Relaxed structures from a DFT study of these cases:
- Ga on In's site with added H near the interface of amorphous HfO2 on amorphous In2O3
- Ga on In's site near the interface of amorphous HfO2 on amorphous In2O3

They can include metastable forms and reference structures, such as a clean host or a free molecule. Learned potentials proposed many of the starting structures, and made any amorphous part.

A periodic cell (GaHHf40In51O158, charge +2, net moment 1 μB), relaxed in HSE06:
251
Lattice="11 0 0 0 11 0 0 0 26.2338" pbc="T T T"
O 10.889 9.512 0.048
Hf 7.71 8.168 0.246
Hf 5.453 5.585 0.269
O 9.509 7.209 0.327
O 5.809 9.507 0.279
O 10.963 4.553 0.415
In 9.838 0.252 0.619
O 1.07 0.861 0.569
O 3.772 6.538 0.569
O 7.745 0.863 0.732
In 1.721 5.716 0.707
O 2.702 3.702 0.993
O 2.767 9.719 1.14
In 5.734 0.391 1.385
In 0.763 2.899 1.389
In 4.291 8.355 1.446
O 3.786 1.315 1.597
O 6.423 7.249 1.648
O 8.633 9.354 1.724
O 9.919 1.975 1.89
In 10.679 8.384 1.943
In 7.958 2.85 1.996
O 5.535 4.685 2.044
O 1.437 7.292 2.156
In 2.129 0.188 2.469
O 6.112 2.084 2.612
In 4.2 3.126 2.667
O 0.99 4.792 2.889
O 8.251 4.676 3.101
O 0.204 10.219 3.113
O 5.636 10.247 3.236
O 1.354 1.983 3.29
In 6.522 5.955 3.376
O 4.189 7.613 3.434
In 7.445 9.208 3.373
In 10.153 5.381 3.617
In 2.35 6.503 3.825
O 9.985 7.471 3.767
In 10.301 1.447 3.916
O 8.265 1.964 4.052
O 3.469 4.546 4.157
In 6.339 0.984 4.532
O 7.14 7.566 4.505
O 2.667 10.589 4.526
O 4.347 2.035 4.623
In 1.561 3.638 4.639
O 10.413 3.459 4.78
In 4.203 9.092 4.915
O 7.863 10.427 4.983
In 0.793 9.63 5.065
In 8.25 3.64 5.34
O 6.364 5.024 5.326
O 2.23 8.079 5.367
O 1.255 5.613 5.566
O 10.709 0.504 5.709
O 9.18 5.522 5.688
In 8.935 7.557 5.656
In 4.759 3.746 5.777
In 3.206 0.921 6.12
O 6.7 2.446 6.155
O 5.076 10.729 6.175
O 1.838 2.588 6.422
O 10.353 8.915 6.49
O 4.652 7.969 6.722
In 9.004 10.6 6.662
In 10.724 4.948 6.98
In 6.042 6.363 6.964
In 2.589 6.72 7.006
O 4.181 5.258 7.196
O 7.524 7.898 7.212
O 4.232 2.399 7.442
In 0.341 1.622 7.53
O 9.693 3.13 7.509
O 1.906 10.932 7.606
In 6.041 1.419 7.806
In 5.735 9.418 7.89
O 1.526 5.025 8.141
O 7.433 10.829 8.054
O 10.061 6.455 8.315
O 10.176 0.103 8.397
In 2.945 3.625 8.508
O 7.226 5.304 8.577
O 1.75 7.68 8.65
In 0.413 9.276 8.571
O 4.734 0.064 9.008
In 8.265 7.234 9.075
O 1.503 2.199 9.361
In 8.711 3.53 9.357
O 6.004 8.016 9.392
O 6.636 2.496 9.522
In 2.677 0.39 9.582
In 0.636 6.044 9.719
O 9.596 8.868 9.719
In 8.788 10.878 10.01
O 4.033 4.239 10.136
O 10.384 4.409 10.137
In 6.01 4.561 10.087
H 3.214 7.482 10.107
O 1.394 9.997 10.385
O 9.352 1.851 10.644
O 6.827 10.346 10.735
In 5.549 1.047 10.78
In 0.382 2.885 11.119
O 3.445 7.474 11.051
O 7.869 7.333 11.2
Ga 5.904 7.834 11.192
O 3.605 1.226 11.302
O 7.719 4.233 11.331
O 0.453 7.16 11.449
O 1.658 4.763 11.524
O 5.659 6.017 11.614
In 9.679 8.257 11.826
In 3.634 5.37 11.943
In 1.883 8.682 11.884
O 8.998 10.238 12.111
O 6.8 1.065 12.392
In 8.328 2.567 12.441
In 7.663 5.83 12.712
O 1.031 1.674 12.771
O 5.762 8.672 12.833
O 10.211 3.688 12.908
In 0.222 5.506 12.951
In 3.056 2.238 13.054
O 4.481 3.706 13.097
O 0.204 8.998 13.312
In 7.145 10.167 13.275
O 9.473 6.76 13.372
O 3.117 9.165 13.444
In 10.241 10.781 13.686
O 3.744 6.223 13.94
O 9.295 1.56 14.037
O 7.216 3.284 14.175
O 1.6 3.982 14.214
O 6.611 5.853 14.463
O 3.705 1.002 14.587
Hf 0.161 2.648 14.569
Hf 4.442 8.086 14.584
O 8.838 9.341 14.667
Hf 5.466 4.139 14.823
O 0.726 6.377 14.811
In 2.257 10.459 14.795
O 6.939 0.273 15.125
O 0.536 0.55 15.162
Hf 10.453 7.935 15.192
O 6.228 8.358 15.422
Hf 2.453 5.487 15.48
Hf 8.004 2.126 15.675
O 9.685 3.552 15.697
O 1.199 8.865 15.722
O 3.627 3.844 15.881
O 3.871 9.729 16.033
Hf 4.948 0.594 16.212
O 9.106 6.437 16.179
O 3.412 7.193 16.233
O 5.937 2.535 16.27
Hf 7.083 6.799 16.36
Hf 8.095 9.982 16.536
O 9.219 0.708 16.605
O 0.973 2.478 16.568
O 5.736 5.27 16.662
O 9.916 8.988 16.954
Hf 9.364 4.715 17.295
Hf 2.36 8.546 17.342
Hf 0.17 0.846 17.433
O 1.852 5.067 17.368
O 8.052 3.177 17.518
O 6.31 10.766 17.485
O 3.642 1.112 17.602
Hf 2.622 3.131 17.642
O 7.422 8.345 17.627
Hf 6.279 3.967 18.041
O 1.424 10.353 17.957
O 0.807 7.453 18.104
O 7.638 5.602 18.247
O 4.446 3.385 18.557
O 10.656 4.466 18.735
O 8.559 10.212 18.823
O 1.527 1.684 18.938
O 10.098 1.562 19.029
Hf 10.181 8.601 18.975
Hf 6.583 9.652 19.127
O 3.23 9.036 19.17
Hf 1.279 5.813 19.337
Hf 2.946 0.136 19.408
O 5.83 7.862 19.517
O 2.168 3.887 19.618
O 3.197 6.266 19.616
O 9.034 7.27 19.861
O 4.989 10.732 19.908
Hf 0.257 2.944 20.128
O 6.144 4.475 20.092
Hf 7.149 6.411 20.242
Hf 8.973 0.558 20.424
O 10.57 9.982 20.361
Hf 4.122 3.652 20.529
O 7.24 1.79 20.596
O 0.464 7.512 20.578
Hf 4.036 7.671 20.58
O 3.681 1.687 20.795
O 7.221 10.236 21.047
O 0.319 4.938 21.137
O 1.998 10.711 21.232
O 9.625 2.458 21.328
O 8.462 5.139 21.277
Hf 5.664 0.765 21.538
O 5.473 6.624 21.581
Hf 7.474 3.486 21.832
Hf 0.888 9.107 21.828
Hf 9.911 6.551 21.852
O 1.128 2.476 21.97
O 3.228 4.701 21.968
O 7.825 7.565 22.014
O 5.405 2.844 22.131
O 2.773 8.045 22.106
O 9.307 0.127 22.383
O 10.02 8.522 22.674
O 4.29 10.932 22.739
Hf 2.523 1.08 22.812
Hf 8.049 9.556 22.899
Hf 1.343 4.46 22.984
O 6.492 4.771 23.207
O 0.665 6.47 23.154
Hf 10.264 1.765 23.267
Hf 6.517 6.789 23.42
O 6.801 0.3 23.515
O 8.245 2.757 23.498
Hf 4.456 4.397 23.614
O 6.166 8.823 23.641
O 0.85 0.558 23.768
O 3.039 2.816 23.814
O 9.241 6.262 23.924
O 1.15 9.002 23.904
O 10.792 3.638 23.974
O 4.617 6.41 24.116
Hf 2.62 7.29 24.091
O 2.525 5.218 24.445
Hf 5.037 10.301 24.551
Hf 10.457 7.865 24.736
O 8.574 9.009 24.82
O 3.161 0.454 24.873
O 3.513 8.932 24.95
O 9.399 1.102 25.005
Hf 7.468 1.745 25.087
In 9.432 4.675 25.279
O 4.978 3.905 25.519
O 6.91 6.565 25.461
O 5.51 1.14 25.575
O 1.226 7.265 25.626
Hf 1.792 10.143 25.575
In 3.571 2.268 25.878
O 7.916 3.534 26.164

A periodic cell (GaHHf40In51O158, charge +1), relaxed in HSE06:
251
Lattice="11 0 0 0 11 0 0 0 26.2338" pbc="T T T"
O 10.882 9.512 0.049
Hf 5.492 5.567 0.318
O 9.505 7.196 0.317
Hf 7.706 8.154 0.252
O 5.801 9.496 0.286
O 10.977 4.549 0.421
In 9.835 0.252 0.624
O 1.062 0.861 0.574
O 3.803 6.516 0.56
O 7.746 0.858 0.734
In 1.743 5.709 0.678
O 2.708 3.696 1
O 2.763 9.72 1.132
In 5.738 0.383 1.394
In 0.766 2.9 1.41
In 4.278 8.345 1.438
O 3.789 1.31 1.608
O 6.443 7.208 1.647
O 8.638 9.341 1.724
O 9.914 1.97 1.906
In 10.692 8.366 1.942
In 7.96 2.868 2.026
O 5.551 4.666 2.088
O 1.461 7.281 2.132
In 2.125 0.18 2.472
O 6.123 2.068 2.621
In 4.204 3.112 2.689
O 1.013 4.788 2.901
O 8.285 4.724 3.008
O 0.21 10.201 3.11
O 5.647 10.245 3.241
O 1.361 1.976 3.294
In 6.569 5.93 3.413
O 4.181 7.621 3.419
In 7.459 9.222 3.382
In 10.16 5.349 3.623
In 2.347 6.496 3.824
O 10.035 7.451 3.775
In 10.297 1.447 3.93
O 8.264 2.013 4.092
O 3.485 4.543 4.173
O 7.181 7.57 4.49
O 2.667 10.585 4.524
In 6.343 0.989 4.551
O 4.355 2.04 4.637
In 1.579 3.63 4.654
O 10.439 3.445 4.769
In 4.208 9.088 4.911
O 7.881 10.454 4.98
In 0.794 9.62 5.07
O 6.407 5.024 5.379
O 2.228 8.071 5.359
In 8.314 3.583 5.507
O 1.28 5.599 5.587
In 8.962 7.527 5.649
O 10.7 0.483 5.708
O 9.221 5.495 5.693
In 4.786 3.751 5.796
In 3.208 0.91 6.124
O 6.689 2.421 6.193
O 5.083 10.722 6.166
O 1.817 2.56 6.426
O 10.359 8.9 6.492
O 4.653 7.952 6.686
In 8.998 10.568 6.682
In 10.758 4.933 7.016
In 2.606 6.718 7.013
In 6.035 6.355 7.064
O 4.189 5.24 7.223
O 7.572 7.864 7.203
O 4.215 2.385 7.447
O 9.634 3.113 7.439
In 0.337 1.582 7.538
O 1.899 10.909 7.599
In 6.01 1.39 7.827
In 5.734 9.364 7.919
O 7.415 10.793 8.078
O 1.554 5.011 8.158
O 10.122 6.461 8.316
O 10.145 0.091 8.409
In 2.958 3.606 8.543
O 7.27 5.219 8.586
In 0.392 9.25 8.59
O 1.757 7.67 8.653
O 4.724 10.996 8.969
In 8.312 7.167 9.053
In 8.66 3.456 9.342
O 5.927 7.782 9.252
O 1.509 2.169 9.363
O 6.627 2.443 9.537
In 2.677 0.354 9.575
O 9.584 8.85 9.713
In 0.664 6.007 9.76
O 10.386 4.328 10.013
In 8.673 10.797 10.02
In 6.009 4.578 10.132
H 3.064 7.489 10.079
O 4.034 4.232 10.168
O 1.373 9.988 10.389
O 9.284 1.803 10.641
In 5.639 0.812 10.773
O 6.728 9.995 10.793
O 3.31 7.46 11.022
In 0.359 2.878 11.11
Ga 6.059 8.036 11.089
O 7.896 7.328 11.15
O 3.678 1.127 11.257
O 7.711 4.275 11.352
O 1.627 4.792 11.5
O 0.393 7.155 11.462
O 5.653 6.127 11.574
In 9.651 8.27 11.844
In 3.629 5.445 11.919
In 1.839 8.681 11.908
O 8.985 10.263 12.115
In 8.272 2.59 12.438
O 6.697 1.204 12.46
In 7.56 5.894 12.72
O 1.118 1.744 12.756
O 10.202 3.677 12.865
O 5.788 8.614 12.889
In 3.165 2.189 12.95
In 0.184 5.514 12.972
O 4.457 3.76 13.104
In 7.069 10.258 13.154
O 0.174 9.013 13.321
O 9.412 6.762 13.384
O 3.118 9.169 13.444
In 10.167 10.772 13.741
O 3.688 6.257 13.926
O 9.278 1.591 14.026
O 7.233 3.399 14.225
O 1.516 4.081 14.24
Hf 0.172 2.661 14.537
O 6.488 5.95 14.478
O 3.713 1.013 14.566
Hf 4.481 8.085 14.551
O 8.811 9.334 14.668
Hf 5.437 4.17 14.836
O 0.697 6.434 14.818
In 2.25 10.476 14.771
O 6.922 0.291 15.114
O 0.527 0.566 15.132
Hf 10.421 7.957 15.202
Hf 2.42 5.527 15.474
O 6.215 8.413 15.517
Hf 7.988 2.142 15.659
O 9.7 3.554 15.699
O 1.173 8.904 15.722
O 3.597 3.875 15.881
O 3.849 9.754 16.028
Hf 4.937 0.599 16.198
O 9.072 6.445 16.184
O 3.407 7.213 16.234
O 5.917 2.546 16.271
Hf 7.055 6.819 16.391
Hf 8.051 9.98 16.511
O 9.2 0.705 16.584
O 0.98 2.474 16.552
O 5.723 5.272 16.688
O 9.896 9.013 16.956
Hf 9.356 4.718 17.281
Hf 2.352 8.573 17.315
Hf 0.149 0.86 17.418
O 1.825 5.085 17.371
O 8.046 3.182 17.509
O 6.288 10.765 17.485
O 3.634 1.128 17.599
Hf 2.608 3.152 17.632
O 7.454 8.35 17.669
Hf 6.272 3.961 18.047
O 1.406 10.38 17.958
O 0.791 7.477 18.098
O 7.628 5.602 18.262
O 4.43 3.398 18.56
O 10.638 4.478 18.735
O 8.544 10.242 18.832
O 1.513 1.705 18.935
O 10.085 1.577 19.024
Hf 10.157 8.617 18.966
Hf 6.578 9.668 19.13
O 3.214 9.055 19.157
Hf 1.262 5.832 19.326
Hf 2.932 0.156 19.394
O 5.817 7.875 19.504
O 2.154 3.905 19.619
O 3.181 6.278 19.617
O 9.028 7.278 19.874
O 4.975 10.742 19.913
Hf 0.246 2.959 20.122
O 6.13 4.478 20.099
Hf 7.139 6.421 20.235
Hf 8.964 0.572 20.425
O 10.556 9.994 20.358
Hf 4.105 3.667 20.529
O 7.228 1.804 20.6
O 0.453 7.526 20.574
Hf 4.021 7.694 20.56
O 3.669 1.702 20.795
O 0.301 4.951 21.138
O 7.207 10.249 21.057
O 1.983 10.731 21.23
O 9.618 2.467 21.329
O 8.445 5.15 21.282
Hf 5.651 0.777 21.539
O 5.461 6.639 21.558
Hf 7.454 3.501 21.838
Hf 9.901 6.56 21.848
Hf 0.875 9.122 21.817
O 1.119 2.492 21.973
O 3.212 4.709 21.977
O 7.811 7.576 22.022
O 5.39 2.853 22.139
O 2.764 8.073 22.09
O 9.299 0.137 22.388
O 10.01 8.532 22.672
O 4.281 10.948 22.745
Hf 2.512 1.093 22.812
Hf 8.04 9.566 22.905
Hf 1.33 4.471 22.985
O 0.676 6.488 23.14
O 6.471 4.787 23.207
Hf 10.253 1.78 23.268
Hf 6.476 6.809 23.406
O 6.793 0.31 23.529
O 8.23 2.763 23.5
Hf 4.44 4.407 23.625
O 6.151 8.841 23.638
O 0.841 0.577 23.771
O 3.032 2.823 23.824
O 9.263 6.264 23.927
O 1.139 9.019 23.896
O 10.779 3.652 23.977
O 4.574 6.435 24.055
Hf 2.605 7.302 24.068
O 2.505 5.224 24.462
Hf 5.027 10.312 24.555
Hf 10.452 7.875 24.731
O 8.563 9.009 24.824
O 3.153 0.462 24.879
O 3.501 8.939 24.942
O 9.396 1.118 25.012
Hf 7.465 1.754 25.098
In 9.433 4.694 25.303
O 6.888 6.572 25.443
O 4.979 3.917 25.527
O 5.505 1.144 25.589
O 1.224 7.278 25.619
Hf 1.784 10.147 25.574
In 3.573 2.271 25.888
O 7.908 3.546 26.174

A periodic cell (GaHHf40In51O158, charge +1), relaxed in HSE06:
251
Lattice="11 0 0 0 11 0 0 0 26.2338" pbc="T T T"
O 10.892 9.497 0.051
Hf 7.721 8.147 0.247
Hf 5.523 5.534 0.324
O 9.521 7.172 0.304
O 5.825 9.473 0.28
O 0.002 4.538 0.413
In 9.858 0.244 0.617
O 1.085 0.84 0.578
In 1.77 5.694 0.644
O 3.838 6.492 0.565
O 7.766 0.843 0.731
O 2.731 3.677 1
O 2.781 9.686 1.141
In 5.761 0.356 1.39
In 0.787 2.893 1.416
In 4.312 8.324 1.436
O 3.808 1.282 1.605
O 6.488 7.195 1.675
O 8.65 9.312 1.728
O 9.939 1.958 1.9
In 10.695 8.336 1.941
In 7.983 2.843 2.027
O 5.587 4.635 2.091
O 1.453 7.233 2.129
In 2.144 0.153 2.473
O 6.147 2.037 2.622
In 4.23 3.079 2.682
O 1.026 4.742 2.907
O 8.314 4.684 3.047
O 0.218 10.175 3.101
O 5.66 10.196 3.222
O 1.379 1.944 3.296
In 6.598 5.899 3.42
O 4.201 7.575 3.405
In 7.466 9.154 3.378
In 10.192 5.334 3.65
In 2.37 6.451 3.806
O 10.011 7.429 3.779
In 10.323 1.413 3.923
O 8.294 1.967 4.081
O 3.513 4.499 4.164
In 6.365 0.939 4.537
O 7.169 7.535 4.548
O 2.672 10.546 4.517
O 4.375 1.986 4.621
In 1.608 3.588 4.654
O 10.462 3.414 4.789
In 4.216 9.045 4.894
O 7.889 10.408 4.96
In 0.794 9.568 5.053
O 2.233 8.03 5.327
O 6.432 4.971 5.366
In 8.337 3.551 5.483
O 1.31 5.553 5.578
O 10.724 0.447 5.704
O 9.24 5.466 5.724
In 8.949 7.492 5.686
In 4.814 3.695 5.778
In 3.232 0.856 6.117
O 6.721 2.375 6.172
O 5.084 10.652 6.156
O 1.847 2.52 6.433
O 10.331 8.873 6.472
O 4.661 7.886 6.651
In 9.007 10.558 6.66
In 10.811 4.863 7.013
In 6.04 6.3 7.029
In 2.647 6.686 6.997
O 4.22 5.179 7.211
O 7.53 7.815 7.318
O 4.255 2.33 7.409
O 9.665 3.057 7.441
In 0.366 1.533 7.539
O 1.917 10.86 7.597
In 6.052 1.353 7.816
In 5.705 9.318 7.934
O 7.428 10.744 8.04
O 1.613 4.958 8.152
O 10.236 6.424 8.272
O 10.169 0.045 8.402
In 2.983 3.524 8.505
O 7.274 5.221 8.572
O 1.732 7.646 8.565
In 0.417 9.213 8.57
O 4.75 0.006 8.955
In 8.469 7.044 9.027
In 8.705 3.397 9.345
O 1.542 2.099 9.369
O 5.45 7.844 9.373
O 6.683 2.402 9.523
In 2.702 0.276 9.575
O 9.633 8.797 9.712
In 0.801 5.99 9.76
O 10.422 4.319 9.977
In 8.72 10.76 10.002
In 6.035 4.546 10.109
O 4.088 4.038 10.152
H 3.736 7.382 10.328
O 1.419 9.894 10.405
O 9.327 1.761 10.648
O 6.81 9.984 10.689
In 5.679 0.774 10.767
O 3.125 7.107 11.035
O 7.892 7.271 11.044
Ga 6.177 8.125 11.017
In 0.373 2.85 11.096
O 3.707 0.914 11.302
O 7.748 4.239 11.315
O 1.615 4.673 11.505
O 0.375 7.074 11.477
O 5.638 6.037 11.592
In 9.654 8.225 11.829
In 3.633 5.188 11.904
In 1.875 8.561 11.898
O 9.016 10.22 12.112
In 8.286 2.574 12.436
O 6.744 1.153 12.457
In 7.524 5.843 12.694
O 1.086 1.675 12.758
O 5.917 8.604 12.822
O 10.195 3.625 12.853
In 3.155 1.99 12.952
In 0.148 5.463 12.969
O 4.472 3.527 13.07
O 9.348 6.733 13.347
O 0.2 8.97 13.32
In 7.149 10.261 13.254
O 3.18 8.9 13.489
In 10.264 10.786 13.672
O 9.264 1.559 14.036
O 3.8 5.875 13.973
O 7.221 3.521 14.209
O 1.461 4.065 14.259
Hf 4.677 7.725 14.33
O 6.347 6.106 14.411
O 3.746 0.844 14.553
Hf 0.167 2.62 14.559
O 8.813 9.377 14.685
Hf 5.325 4.199 14.797
O 0.674 6.433 14.782
In 2.314 10.3 14.783
O 0.595 0.511 15.125
O 6.929 0.323 15.153
Hf 10.414 7.97 15.207
Hf 2.368 5.502 15.498
O 6.082 8.42 15.522
Hf 7.958 2.2 15.631
O 9.694 3.581 15.677
O 1.156 8.857 15.762
O 3.556 3.831 15.886
O 3.393 7.231 16.084
O 5.894 2.587 16.244
O 9.051 6.471 16.155
Hf 4.91 0.587 16.262
Hf 7.044 6.873 16.394
O 3.707 9.899 16.362
O 9.216 0.782 16.596
O 0.957 2.458 16.563
O 5.717 5.312 16.638
Hf 8.102 10.069 16.554
O 9.904 9.041 16.968
Hf 9.353 4.738 17.265
Hf 2.411 8.558 17.32
Hf 0.154 0.835 17.436
O 1.818 5.087 17.387
O 8.033 3.217 17.486
O 6.317 10.819 17.517
O 7.43 8.399 17.63
O 3.649 1.226 17.668
Hf 2.593 3.131 17.658
Hf 6.253 4.004 18.008
O 1.355 10.326 18.041
O 0.782 7.453 18.111
O 7.612 5.64 18.232
O 4.41 3.507 18.55
O 10.622 4.48 18.733
O 8.556 10.253 18.831
O 1.497 1.69 18.945
O 10.082 1.573 19.035
Hf 10.214 8.63 18.975
Hf 6.582 9.671 19.136
O 3.204 9.025 19.2
Hf 1.255 5.833 19.337
Hf 2.921 0.139 19.395
O 5.825 7.871 19.496
O 2.138 3.893 19.634
O 3.186 6.259 19.621
O 9.042 7.296 19.854
O 4.971 10.731 19.911
Hf 0.234 2.961 20.124
O 6.159 4.475 20.084
Hf 7.156 6.422 20.227
Hf 8.965 0.572 20.434
O 10.553 10 20.394
Hf 4.108 3.685 20.526
O 7.229 1.8 20.607
O 0.467 7.534 20.593
Hf 4.03 7.675 20.567
O 3.684 1.712 20.778
O 0.296 4.958 21.146
O 7.209 10.248 21.057
O 1.996 10.738 21.236
O 9.61 2.478 21.334
O 8.455 5.157 21.279
Hf 5.642 0.785 21.524
O 5.488 6.625 21.553
Hf 7.464 3.502 21.831
Hf 0.887 9.131 21.829
Hf 9.905 6.571 21.85
O 1.116 2.497 21.977
O 3.215 4.715 21.984
O 7.827 7.58 22.016
O 5.393 2.865 22.132
O 2.778 8.067 22.096
O 9.294 0.146 22.4
O 10.023 8.537 22.684
O 4.289 10.956 22.747
Hf 2.511 1.095 22.816
Hf 8.048 9.567 22.908
Hf 1.331 4.474 22.99
O 6.486 4.779 23.215
O 0.675 6.488 23.157
Hf 10.257 1.787 23.27
Hf 6.498 6.799 23.403
O 6.803 0.303 23.54
O 8.229 2.76 23.5
Hf 4.453 4.402 23.623
O 6.162 8.832 23.634
O 0.841 0.577 23.763
O 3.041 2.82 23.828
O 9.257 6.266 23.923
O 1.16 9.02 23.899
O 10.779 3.66 23.979
O 4.586 6.428 24.039
Hf 2.626 7.3 24.065
O 2.51 5.222 24.474
Hf 5.042 10.307 24.547
Hf 10.469 7.869 24.729
O 8.577 9.007 24.826
O 3.157 0.446 24.88
O 3.525 8.927 24.945
O 9.41 1.128 25.018
Hf 7.475 1.75 25.098
In 9.441 4.703 25.314
O 6.893 6.566 25.449
O 4.993 3.903 25.524
O 5.516 1.132 25.595
O 1.251 7.293 25.623
Hf 1.804 10.121 25.59
In 3.585 2.252 25.887
O 7.914 3.55 26.184
